Relaxed structures: Fm-3m CoSi2(110) on F-43m CdSe(110)

4 cells of CoSi2(110) on 3 of CdSe(110), with [1-10] along [1-1-2]; the film is strained by −0.3% and −0.3% in the plane and +0.3% along its normal. The learned potential PET-MAD placed the film on the substrate, for up to three pairs of terminations. DFT then relaxed up to 6 Å on each side of the interface, with the rest of the substrate held and the rest of the film rigid, and the same atoms of each slab alone.

The interface (33 Cd, 28 Co, 33 Se and 56 Si atoms), relaxed in r2SCAN+rVV10:
150
Lattice="4.3211 6.1109 0 -8.6421 6.1109 0 0 0 50.4" pbc="T T F"
Se -2.155 1.693 7.602
Se -6.476 7.804 7.602
Se -2.155 7.804 7.602
Cd 0.005 0.479 8.334
Cd -4.316 6.59 8.334
Cd 0.005 6.59 8.334
Cd -2.156 3.071 9.826
Cd 2.165 3.071 9.826
Cd -2.156 9.182 9.826
Se -4.318 4.598 9.996
Se 0.003 4.598 9.996
Se -4.318 10.708 9.996
Se -2.156 1.574 12.064
Se -6.477 7.685 12.064
Se -2.156 7.685 12.064
Cd 0.005 0.041 12.153
Cd -4.316 6.152 12.153
Cd 0.005 6.152 12.153
Cd -2.16 3.055 14.258
Cd 2.16 3.055 14.258
Se -4.321 4.583 14.258
Se 0 4.583 14.258
Cd -2.16 9.166 14.258
Se -4.321 10.694 14.258
Cd 0 0 16.419
Se -2.161 1.528 16.419
Cd -4.321 6.111 16.419
Cd 0 6.111 16.419
Se -6.482 7.639 16.419
Se -2.161 7.639 16.419
Cd -2.16 3.055 18.579
Cd 2.16 3.055 18.579
Se -4.321 4.583 18.579
Se 0 4.583 18.579
Cd -2.16 9.166 18.579
Se -4.321 10.694 18.579
Cd 0 0 20.74
Se -2.16 1.528 20.74
Cd -4.321 6.111 20.74
Cd 0 6.111 20.74
Se -6.482 7.639 20.74
Se -2.161 7.639 20.74
Cd -2.16 3.055 22.9
Cd 2.16 3.055 22.9
Se -4.321 4.583 22.9
Se 0 4.583 22.9
Cd -2.16 9.166 22.9
Se -4.321 10.694 22.9
Cd -4.324 6.187 25
Se -2.045 7.537 24.992
Se -6.521 7.618 25.034
Cd 0.182 6.099 25.063
Cd 4.298 6.124 25.051
Se -2.081 1.654 25.157
Se -4.324 10.29 26.832
Cd -1.934 9.112 27.065
Cd -1.981 3.378 27.201
Se -4.244 4.69 27.164
Cd 2.029 2.873 27.321
Se 0.213 4.807 27.372
Se -6.838 7.217 29.249
Cd -4.282 11.04 29.27
Se -1.993 2.003 29.531
Cd -4.573 5.85 29.538
Cd 0.785 5.916 29.791
Se -2.208 8.634 29.767
Si -5.267 3.902 31.543
Co -3.242 4.845 31.525
Co 3.274 4.853 31.549
Co -0.883 7.727 31.54
Co -7.365 7.81 31.547
Si -0.908 1.012 31.62
Si -3.159 2.563 31.61
Si -3.064 7.062 31.566
Si 1.169 3.991 31.682
Si -1.049 5.492 31.71
Si -7.596 5.581 31.75
Si -5.339 8.745 31.684
Co -6.353 4.721 33.337
Co -4.173 7.838 33.338
Co -2.049 1.743 33.384
Si 0.149 2.443 33.449
Si -2.102 4.018 33.433
Si 0.118 7.031 33.449
Si -6.353 7.071 33.45
Si -1.982 8.536 33.426
Co 0.071 4.728 33.519
Si -4.205 5.532 33.487
Si 2.238 5.534 33.472
Si -4.244 10.139 33.455
Si -0.961 0.947 35.303
Si -3.12 2.47 35.32
Si -5.291 3.987 35.3
Si 1.218 3.971 35.345
Co -3.146 4.77 35.319
Si -7.43 5.507 35.302
Si -3.126 7.061 35.296
Co -7.42 7.787 35.311
Co -0.965 7.814 35.305
Si -5.269 8.572 35.308
Co -5.275 10.869 35.317
Si -0.989 5.53 35.364
Co -2.039 1.696 37.194
Si 0.125 2.457 37.194
Si -2.042 3.989 37.194
Co -6.36 4.751 37.194
Co 0.122 4.751 37.194
Si -4.196 5.512 37.194
Si 2.285 5.512 37.194
Si -6.363 7.045 37.194
Si 0.118 7.045 37.194
Co -4.199 7.807 37.194
Si -2.036 8.568 37.194
Si -4.203 10.1 37.194
Si -0.96 0.93 39.049
Si -3.12 2.456 39.047
Si -5.281 3.985 39.049
Si 1.201 3.985 39.049
Si -7.441 5.512 39.047
Si -0.96 5.512 39.047
Si -3.12 7.041 39.049
Si -5.281 8.567 39.047
Co -3.122 4.747 39.085
Co -7.444 7.803 39.085
Co -0.962 7.803 39.085
Co -5.283 10.858 39.085
Co -2.043 1.694 40.92
Co -6.364 4.75 40.92
Co 0.118 4.75 40.92
Co -4.203 7.805 40.92
Si 0.131 2.451 40.959
Si -2.051 3.994 40.959
Si -4.191 5.507 40.959
Si 2.291 5.507 40.959
Si -6.372 7.05 40.959
Si 0.11 7.05 40.959
Si -2.03 8.562 40.959
Si -4.211 10.105 40.959
Si -0.93 0.912 42.74
Si -3.151 2.48 42.742
Si -5.251 3.968 42.74
Si 1.23 3.968 42.74
Si -7.472 5.535 42.742
Si -0.99 5.535 42.742
Si -3.091 7.023 42.74
Si -5.311 8.591 42.742
Co -3.121 4.751 42.809
Co -7.442 7.806 42.809
Co -0.96 7.806 42.809
Co -5.281 10.862 42.809

The strained slab of Fm-3m CoSi2(110) alone (28 Co and 56 Si atoms), relaxed in r2SCAN+rVV10:
84
Lattice="4.3211 6.1109 0 -8.6421 6.1109 0 0 0 25.6" pbc="T T F"
Co -3.088 4.786 7.125
Co -7.36 7.807 7.125
Co -0.928 7.842 7.125
Co -5.2 10.863 7.125
Si -0.853 0.914 7.248
Si -3.114 2.513 7.248
Si -5.266 4.035 7.235
Si 1.308 3.97 7.248
Si -7.343 5.503 7.235
Si -0.954 5.569 7.248
Si -3.106 7.091 7.235
Si -5.182 8.559 7.235
Co -1.983 1.714 9.004
Si 0.194 2.465 9.02
Si -2.001 4.017 9.02
Co 0.177 4.769 9.004
Si -4.133 5.525 9.039
Si 2.355 5.521 9.02
Si -6.316 7.069 9.039
Si 0.16 7.073 9.02
Si -1.972 8.58 9.039
Si -4.156 10.124 9.039
Co -6.305 4.769 9.107
Co -4.144 7.824 9.107
Si -0.912 0.956 10.916
Si -3.055 2.471 10.916
Si -5.201 3.989 10.946
Si 1.249 4.011 10.916
Co -3.05 4.76 10.91
Si -7.408 5.549 10.946
Si -0.894 5.527 10.916
Si -3.04 7.044 10.946
Co -7.398 7.834 10.909
Co -0.889 7.815 10.91
Si -5.247 8.605 10.946
Co -5.238 10.89 10.91
Co -1.983 1.714 12.797
Si 0.18 2.475 12.797
Si -1.986 4.007 12.797
Co -6.304 4.769 12.797
Co 0.177 4.769 12.797
Si -4.141 5.53 12.797
Si 2.341 5.53 12.797
Si -6.308 7.063 12.797
Si 0.174 7.063 12.797
Co -4.144 7.825 12.797
Si -1.98 8.586 12.797
Si -4.147 10.118 12.797
Si -0.904 0.948 14.652
Si -3.064 2.474 14.65
Si -5.225 4.004 14.652
Si 1.256 4.004 14.652
Co -3.067 4.765 14.688
Si -7.386 5.53 14.65
Si -0.904 5.53 14.65
Si -3.065 7.059 14.652
Co -7.388 7.821 14.688
Co -0.906 7.821 14.688
Si -5.225 8.585 14.65
Co -5.227 10.876 14.688
Co -1.987 1.713 16.523
Co -6.308 4.768 16.523
Co 0.174 4.768 16.523
Co -4.148 7.824 16.523
Si 0.186 2.47 16.561
Si -1.995 4.012 16.562
Si -4.135 5.525 16.561
Si 2.347 5.525 16.561
Si -6.316 7.068 16.562
Si 0.165 7.068 16.562
Si -1.974 8.581 16.561
Si -4.156 10.123 16.562
Si -0.875 0.93 18.343
Si -3.095 2.498 18.344
Si -5.196 3.986 18.343
Si 1.286 3.986 18.343
Si -7.416 5.554 18.344
Si -0.934 5.554 18.344
Si -3.035 7.041 18.343
Si -5.255 8.609 18.344
Co -3.065 4.769 18.412
Co -7.386 7.824 18.412
Co -0.905 7.824 18.412
Co -5.226 10.88 18.412
